Relaxed structures: amorphous Al43Si38Zr10B9 oxide

A learned potential made each cell by melting and quenching, and DFT then relaxed it at 0 K.

A cell of the glass, with its volume free (Al15B3O63Si14Zr4), relaxed in r2SCAN+rVV10:
99
Lattice="10.5522 0 0 0 10.5522 0 0 0 10.5522" pbc="T T T"
O 0.011 1.91 0.236
O 3.529 5.47 0.491
Si 3.181 1.519 0.635
Al 7.492 3.843 0.743
O 8.631 7.143 0.679
O 4.597 2.239 0.796
O 3.366 0.008 1.091
O 3.628 8.112 1.157
O 1.128 9.092 1.254
Si 7.189 9.965 1.426
O 6.762 0.98 1.474
O 2.105 2.339 1.523
O 8.747 9.732 1.548
O 8.548 2.782 1.657
B 8.75 6.209 1.661
Si 0.532 2.044 1.82
Si 2.629 9.29 1.781
O 7.749 5.281 1.851
Si 5.616 1.947 2.031
O 5.407 6.635 2.002
Al 3.58 6.345 2.076
Al 10.331 9.67 2.204
O 6.18 3.448 2.321
O 9.889 6.095 2.384
O 0.229 0.727 2.647
O 6.401 9.192 2.593
O 1.949 6.616 2.716
B 9.094 3.097 2.828
O 10.504 3.271 2.787
Al 6.071 5.168 2.809
O 4.96 1.123 3.244
Si 0.466 6.88 3.246
Al 5.819 7.777 3.272
O 4.229 5.105 3.36
O 2.814 9.464 3.353
O 10.503 8.459 3.548
O 6.867 6.481 4.042
O 8.485 3.243 4.055
O 4.598 7.862 4.555
Al 3.355 4.333 4.666
Si 4.692 1.481 4.792
O 3.665 2.673 4.786
O 0.112 6.418 4.781
O 1.68 4.383 4.952
Al 3.343 9.144 4.958
O 7.937 0.178 5.083
Zr 10.371 4.21 5.231
Al 8.227 1.916 5.293
O 6.12 1.972 5.441
Al 10.484 8.135 5.448
O 10.091 2.043 5.509
Si 7.556 6.683 5.545
O 8.51 8.086 5.509
O 4.1 0.151 5.634
O 1.73 8.52 5.618
O 8.394 5.368 5.88
O 4.201 5.215 6.14
Al 4.711 7.021 6.152
Si 8.355 9.655 6.175
O 10.011 9.902 6.329
O 6.368 6.971 6.573
Al 0.16 0.973 6.708
O 3.692 8.308 6.825
O 8 2.434 7.008
Al 6.239 2.302 7.193
O 10.247 4.223 7.186
O 0.13 7.6 7.205
Si 2.061 7.941 7.175
O 1.836 1.142 7.269
O 4.317 2.662 7.371
Si 4.643 4.244 7.423
O 6.261 4.139 7.5
O 7.588 9.548 7.554
Zr 8.42 4.449 7.821
O 2.295 6.467 7.791
Zr 3.815 0.464 7.913
O 5.845 0.918 8.248
B 0.198 8.472 8.289
O 1.484 9.017 8.34
O 10.247 1.606 8.398
Al 1.389 2.072 8.766
O 4.115 4.903 8.79
O 8.529 6.149 8.83
Al 7.018 10.345 8.989
O 1.529 3.728 9.11
O 4.183 9.602 9.127
O 9.796 8.525 9.252
Zr 1.992 5.493 9.487
O 2.804 1.43 9.599
Si 9.289 1.876 9.743
O 8.496 3.345 9.736
O 5.251 7.027 9.721
O 8.241 0.708 9.774
Si 9.435 7.027 9.825
Si 4.941 5.517 10.107
O 0.308 6.292 10.098
O 6.139 4.538 10.427
Al 4.831 8.567 10.377
O 6.458 9.45 10.513

A cell of the glass, with its volume free (Al16B4O64Si14Zr3), relaxed in r2SCAN+rVV10:
101
Lattice="10.8789 0 0 0 10.8789 0 0 0 10.8789" pbc="T T T"
O 2.211 5.19 0.106
Al 3.97 5.229 0.236
O 2.179 8.405 0.277
Al 0.688 1.473 0.387
O 8.527 4.121 0.608
O 4.327 2.121 0.68
O 0.173 3.479 0.776
O 8.288 10.106 0.8
O 5.767 4.275 0.866
B 4.917 10.229 0.912
Al 7.189 5.294 1.06
Al 7.344 0.818 1.175
O 6.029 10.62 1.576
Si 9.806 4.042 1.69
O 3.968 9.643 1.684
Si 2.702 8.668 1.772
O 0.873 1.012 2.039
O 3.697 4.737 2.103
O 6.855 2.377 2.306
O 10.056 5.472 2.339
O 3.024 7.252 2.409
Zr 4.885 2.993 2.492
O 8.369 0.608 2.732
O 1.634 9.424 2.726
O 6.179 8.123 2.796
O 9.371 3.026 2.88
O 7.368 5.792 2.871
Zr 7.694 9.443 2.851
Si 3.406 5.919 3.182
O 8.992 8.077 3.169
Si 0.967 10.813 3.196
O 4.173 1.278 3.267
Si 8.115 2.092 3.33
Al 9.124 6.39 3.482
Si 6.245 6.793 3.671
O 4.81 6.154 3.941
B 3.604 0.477 4.126
O 10.594 10.563 4.144
O 2.242 5.582 4.232
O 2.137 0.624 4.29
O 2.099 3.21 4.38
O 5.338 3.544 4.364
O 7.068 9.983 4.816
O 7.705 2.067 4.854
B 1.758 4.463 4.853
O 4.185 10.483 4.964
O 9.425 6.077 5.212
O 6.863 7.097 5.158
Si 1.797 1.951 5.377
Al 10.356 0.203 5.785
Si 5.896 3.348 5.84
Al 7.181 0.618 5.863
O 0.337 1.684 5.9
O 0.94 4.554 5.907
Al 6.598 8.764 6.082
O 7.06 4.406 6.26
Al 10.808 5.856 6.338
O 2.271 9.289 6.297
Si 3.837 9.663 6.339
O 5.854 1.733 6.358
O 4.893 8.466 6.39
O 8.794 0.36 6.49
O 2.903 1.794 6.479
Zr 7.9 6.12 6.76
O 0.698 7.258 6.888
O 10.596 9.697 6.908
O 4.764 3.72 7.022
O 8.088 8.173 7.009
Si 1.026 8.766 7.208
Al 4.35 1.755 7.371
O 6.729 10.275 7.373
Al 8.658 9.795 7.541
O 4.177 10.64 7.641
O 9.674 5.297 7.655
Al 5.449 4.616 8.386
O 6.251 6.215 8.351
B 10.147 4.324 8.581
O 1.477 9.02 8.74
Al 5.507 10.094 8.781
O 9.43 3.247 8.893
O 4.55 1.783 9.089
O 6.715 3.674 9.173
O 0.49 4.566 9.154
O 8.87 10.11 9.166
O 6.12 8.616 9.392
O 4.328 4.26 9.675
Si 6.081 7.095 9.847
Al 8.134 3.032 9.971
Al 3.409 1.183 10.34
O 1.9 2.499 10.333
Al 5.467 2.897 10.316
Si 1.363 9.454 10.269
O 4.657 10.547 10.434
O 1.907 0.131 10.5
Si 1.292 4.037 10.47
O 7.084 1.771 10.621
O 4.718 6.734 10.637
Si 9.452 10.389 10.594
O 9.938 1.073 10.758
O 7.302 6.583 10.798
O 10.745 9.447 10.862

A cell of the glass, with its volume free (Al15B3O61Si13Zr4), relaxed in r2SCAN+rVV10:
96
Lattice="10.4221 0 0 0 10.4221 0 0 0 10.4221" pbc="T T T"
O 0.602 4.32 0.024
Al 4.856 4.445 0.069
O 4.934 8.122 0.27
O 3.24 3.501 0.394
O 6.528 5.569 0.359
Si 1.308 8.354 0.582
O 0.227 7.134 0.747
B 7.451 0.004 1.034
Si 3.429 1.971 1.037
Zr 2.056 5.267 0.973
O 0.618 9.719 1.061
O 9.971 1.81 1.179
O 4.117 5.618 1.252
Al 8.535 2.714 1.548
Al 4.163 7.375 1.524
O 2.444 7.646 1.483
O 8.216 9.453 1.527
Si 0.586 0.763 1.738
O 7.385 1.256 1.652
O 2.072 1.374 1.689
O 8.813 5.587 1.878
O 7.02 3.561 2.051
Al 7.14 5.291 2.079
O 4.544 2.179 2.154
Si 9.971 6.627 2.166
O 0.732 5.585 2.719
Al 6.127 1.951 2.784
Al 9.046 9.418 3.101
O 10.404 0.278 3.234
O 4.507 7.825 3.154
O 9.718 7.829 3.156
O 2.068 3.575 3.409
O 6.689 6.327 3.379
O 5.546 0.033 3.53
O 9.39 3.185 3.544
O 4.639 4.634 3.644
Al 0.449 4.172 3.791
Al 4.213 9.213 4.227
O 7.808 9.89 4.219
O 2.739 10.073 4.184
O 6.86 2.391 4.296
Si 3.429 3.778 4.253
B 6.489 9.807 4.281
Zr 5.145 6.388 4.48
Si 8.283 2.913 4.824
O 3.966 2.39 4.908
Zr 1.089 0.102 5.019
O 5.825 8.925 5.214
O 3.564 7.827 5.426
O 0.387 4.77 5.507
O 3.046 4.887 5.458
O 10.125 9.146 5.539
O 8.152 4.343 5.579
O 8.808 1.724 5.823
O 1.391 1.741 5.957
Si 4.844 2.283 6.25
O 5.895 1.065 6.426
Si 1.753 4.963 6.453
Al 9.285 5.235 6.524
O 5.893 6.631 6.48
O 5.426 3.73 6.62
Al 7.647 0.817 6.737
O 9.03 6.969 6.726
O 1.617 6.546 6.839
Si 2.714 7.757 6.777
Si 9.322 8.555 6.797
Al 6.277 8.385 6.916
O 7.844 9.377 6.906
O 2.026 9.244 6.994
O 3.828 1.835 7.52
Al 2.017 2.128 7.53
Al 5.642 5.191 7.452
O 1.956 3.886 7.606
O 9.725 4.315 7.969
O 3.715 7.355 7.994
O 10.088 9.135 8.131
O 5.481 9.47 8.146
O 7.399 1.615 8.318
O 7.124 4.889 8.37
Si 1.175 9.7 8.379
O 1.343 0.856 8.553
Zr 5.309 1.037 8.87
O 4.559 5.372 8.886
B 3.521 6.333 8.891
O 6.973 7.491 8.859
Al 7.334 3.184 9.031
Si 7.431 6.087 9.509
O 1.81 8.756 9.524
Si 9.732 4.538 9.561
O 2.44 6.14 9.634
O 5.724 3.025 9.726
O 9.005 6.008 9.703
Al 6.057 8.753 9.675
O 8.592 3.476 10.216
O 3.935 0.987 10.257
O 6.676 10.272 10.311

A cell of the glass, with its volume free (Al17B3O66Si14Zr4), relaxed in r2SCAN+rVV10:
104
Lattice="10.7155 0 0 0 10.7155 0 0 0 10.7155" pbc="T T T"
O 8.634 0.3 0.023
Al 3.544 2.176 0.076
O 5.785 4.427 0.105
O 5.761 0.337 0.338
Al 2.881 7.435 0.405
Al 8.028 7.471 0.355
Al 9.836 9.726 0.435
Al 10.183 4.415 0.479
O 1.177 3.916 0.603
O 2.938 0.649 0.83
Al 4.221 10.087 0.934
O 2.502 5.855 1.073
Al 1.645 10.166 1.134
O 9.481 2.454 1.178
O 2.833 8.892 1.434
O 4.452 2.704 1.458
B 1.93 4.726 1.52
O 8.599 8.921 1.491
Si 5.656 3.737 1.615
Zr 7.059 10.19 1.629
O 7.076 2.972 1.924
O 9.778 5.24 1.936
O 7.602 6.65 1.995
O 0.112 9.928 1.984
O 5.164 9.745 2.431
Si 8.454 2.314 2.474
O 8.235 0.708 2.687
O 5.45 4.879 2.712
O 2.025 4.325 2.823
Si 8.972 6.23 2.883
O 1.357 1.783 3.167
Al 6.437 6.113 3.336
O 9.815 7.492 3.397
O 7.346 9.277 3.589
Zr 9.39 9.427 3.614
Si 2.07 3.083 3.837
O 8.931 2.802 3.918
B 1.071 0.704 3.979
Al 5.588 9.055 4.019
O 8.05 5.597 4.131
O 5.614 7.323 4.248
O 3.569 2.716 4.275
O 10.464 0.513 4.354
O 2.036 10.603 4.447
Al 9.263 1.579 5.132
O 1.212 3.346 5.206
O 5.251 0.988 5.473
Si 4.542 2.424 5.524
O 4.316 9.101 5.452
O 8.307 0.194 5.606
O 5.591 3.621 5.666
O 0.118 8.952 5.719
Al 8.271 5.783 5.95
O 8.923 7.343 6.048
O 6.558 9.168 6.113
O 9.919 4.69 6.167
O 1.619 5.735 6.214
Al 5.459 7.59 6.227
Zr 2.036 9.644 6.238
O 6.615 6.204 6.323
Si 0.834 4.348 6.418
O 4.174 6.194 6.395
Al 5.122 10.317 6.53
O 9.363 2.401 6.661
Al 5.45 4.973 6.686
B 9.104 3.683 6.784
O 3.571 2.519 6.904
Si 9.883 8.285 6.868
Si 7.694 10.104 6.85
Si 2.746 6.432 7.147
O 2.487 7.998 7.181
O 8.01 4.35 7.282
O 3.625 10.704 7.44
O 8.89 9.375 7.649
O 0.904 10.653 7.59
O 6.555 0.124 7.866
O 1 3.813 7.918
O 10.664 7.46 8.009
O 5.388 7.987 8.046
Si 3.451 1.462 8.109
O 5.478 4.713 8.394
O 2.817 5.707 8.616
Si 0.753 0.644 9.008
O 2.163 1.521 9.127
O 10.209 1.594 9.239
O 4.608 1.672 9.254
Zr 7.339 4.408 9.357
Al 1.65 4.506 9.418
Al 6.216 0.915 9.459
O 7.422 2.174 9.644
Si 0.193 7.236 9.587
Si 5.26 8.137 9.629
Al 4.371 5.083 9.725
O 0.193 5.628 9.905
O 3.217 3.747 9.975
O 9.181 3.673 9.958
O 7.949 6.085 9.998
O 1.582 7.828 10.059
O 4.223 9.284 10.062
Si 8.987 1.94 10.285
O 4.464 6.815 10.338
O 0.665 10.352 10.315
O 9.708 8.042 10.376
O 6.623 8.429 10.544

A cell of the glass, with its volume free (Al15B3O61Si14Zr3), relaxed in r2SCAN+rVV10:
96
Lattice="10.7635 0 0 0 10.7635 0 0 0 10.7635" pbc="T T T"
Si 2.063 10.595 0.017
O 8.942 6.838 0.133
Si 7.369 6.892 0.207
O 7.017 8.499 0.456
Si 8.248 9.582 0.575
O 3.013 9.493 0.726
O 4.513 3.537 0.897
O 4.773 6.934 0.851
O 1.789 1.017 1.07
O 1.207 7.048 1.121
O 7.823 0.217 1.162
Si 0.825 2.322 1.299
O 7.975 3.003 1.345
O 6.981 5.834 1.391
O 9.486 9.015 1.424
O 1.932 3.366 2.006
Zr 4.285 8.598 1.974
O 10.272 1.94 2.147
Si 3.531 3.558 2.199
Al 8.597 1.361 2.281
Al 7.843 4.532 2.281
Al 5.461 5.867 2.398
O 5.342 10.174 2.614
O 3.806 5.125 2.751
Al 1.436 7.456 2.778
O 9.308 5.008 2.913
Si 9.855 9.157 2.986
O 6.361 4.399 3.204
O 0.634 8.92 3.21
O 4.184 2.603 3.287
O 5.656 7.376 3.337
O 3.091 7.707 3.252
O 7.021 1.564 3.445
O 9.294 10.627 3.496
Si 6.046 0.259 3.769
O 1.141 6.044 3.833
O 9.022 7.966 3.751
Al 5.631 3.057 4.145
Al 10.345 5.348 4.173
O 7.031 9.924 4.564
Zr 3.051 5.612 4.706
Al 6.211 8.258 4.746
O 5.014 0.798 4.872
Al 8.644 10.477 5.16
O 10.316 3.995 5.335
O 4.812 4.557 5.283
Si 8.856 7.688 5.38
O 2.157 4.056 5.577
O 9.736 6.315 5.614
O 7.324 7.324 5.658
O 4.909 8.978 5.672
O 9.113 1.331 5.801
O 6.409 3.043 5.798
O 9.288 9.111 6.029
O 3.174 6.92 6.128
Al 4.063 10.74 6.09
O 0.692 1.809 6.226
Si 0.847 3.412 6.189
B 5.738 4.265 6.253
B 10.298 1.214 6.667
Al 7.687 2.191 6.714
Si 3.797 8.291 6.719
O 2.851 9.59 6.7
Al 9.543 4.903 6.828
O 3.838 1.29 7.154
O 8.345 3.675 7.37
O 6.046 4.935 7.355
O 7.389 0.754 7.627
O 0.286 4.129 7.605
O 10.189 0.613 7.84
O 4.652 7.946 8.044
O 8.882 6.015 8.053
Al 7.406 4.928 8.504
Si 3.27 1.606 8.602
O 2.269 2.866 8.584
Al 8.694 0.459 8.733
Al 0.981 3.776 9.253
O 2.654 0.319 9.373
O 4.235 4.728 9.406
O 4.555 2.021 9.527
Zr 4.524 6.667 9.537
Al 9.648 5.96 9.624
O 6.673 6.319 9.605
O 2.617 7.198 9.603
O 0.014 7.891 9.587
O 0.614 5.512 9.779
O 9.044 9.683 9.795
O 8.603 1.722 9.888
O 6.568 3.565 9.857
O 8.782 4.405 9.918
B 10.448 9.18 9.927
Si 4.921 3.452 10.102
Si 1.239 6.966 10.315
O 0.566 10.04 10.398
Si 8.065 3.067 10.474
O 0.413 2.973 10.651

A cell of the glass, with its volume free (Al15B3O63Si14Zr4), relaxed in r2SCAN+rVV10:
99
Lattice="10.6159 0 0 0 10.6159 0 0 0 10.6159" pbc="T T T"
Si 7.129 9.171 0.001
Si 0.239 5.641 0.221
Al 4.691 2.541 0.272
Zr 10.021 0.449 0.523
O 1.643 10.362 0.694
O 9.743 4.612 0.837
O 3.331 3.522 0.908
O 6.295 8.078 0.855
O 8.407 9.554 1.023
O 8.565 6.793 1.146
O 3.906 0.274 1.313
O 5.897 1.889 1.336
Zr 2.999 5.465 1.365
O 0.973 6.455 1.444
B 2.661 10.479 1.635
Si 8.732 5.329 1.902
O 8.792 2.037 2.04
O 7.302 4.566 2.015
Al 7.194 2.742 2.129
Al 8.602 8.258 2.212
Al 5.512 0.273 2.304
O 4.891 6.067 2.508
Al 5.712 7.709 2.453
O 10.11 0.084 2.779
O 7.256 0.279 3.033
O 10.193 8.189 2.957
O 4.962 9.195 3.009
O 2.297 10.125 2.958
Si 8.742 0.899 3.26
O 1.94 5.129 3.254
O 9.456 5.657 3.3
Al 0.494 6.593 3.329
O 7.327 7.61 3.283
Al 5.847 4.797 3.432
Al 0.667 9.492 3.606
O 4.645 0.92 3.716
O 6.424 3.064 3.67
O 1.924 7.686 3.829
O 4.238 3.9 3.964
Al 3.753 10.045 4.166
Al 5.046 2.361 4.526
Si 2.88 4.631 4.493
O 9.031 1.572 4.69
O 6.57 5.531 4.878
O 10.459 6.827 5.15
Zr 8.35 7.107 5.101
Si 2.723 7.399 5.219
O 8.477 9.137 5.222
O 3.416 5.939 5.258
O 0.748 9.681 5.335
O 2.156 3.571 5.403
O 3.936 8.479 5.377
O 3.062 0.182 5.597
B 7.309 9.449 5.821
O 6.829 0.112 5.966
Si 9.011 2.508 5.999
O 7.661 3.382 5.978
O 10.228 3.595 6.074
O 0.876 1.455 6.227
O 5.07 2.062 6.219
O 6.548 8.358 6.25
Si 1.636 0.028 6.315
Si 7.073 4.843 6.301
B 0.356 7.42 6.292
Si 1.08 3.011 6.451
O 1.719 7.419 6.487
O 8.199 5.928 6.695
Al 4.916 8.574 6.891
Si 5.801 0.871 6.965
O 10.114 7.841 7.242
O 8.982 1.647 7.381
O 5.991 4.665 7.482
O 4.922 10.24 7.676
O 1.606 3.352 7.928
O 1.775 10.32 7.907
O 4.231 7.494 8.052
O 6.532 1.408 8.299
Si 8.046 1.888 8.682
Al 10.56 8.052 8.876
O 7.872 3.465 9.006
Si 6.509 4.395 9.019
O 1.695 7.87 9.234
Si 3.337 7.704 9.359
O 7.899 8.412 9.4
Al 4.622 0.006 9.477
Al 1.727 9.767 9.573
O 3.776 1.573 9.663
O 6.974 5.754 9.676
O 10.015 6.547 9.713
O 10.524 9.582 9.75
Zr 2.055 2.892 9.761
O 3.514 9.301 9.785
O 8.594 1.075 9.94
O 5.358 3.755 9.894
Al 8.208 6.808 9.979
O 1.533 4.848 10.298
O 6.108 10.358 10.335
O 0.566 1.95 10.442
O 3.623 6.712 10.596
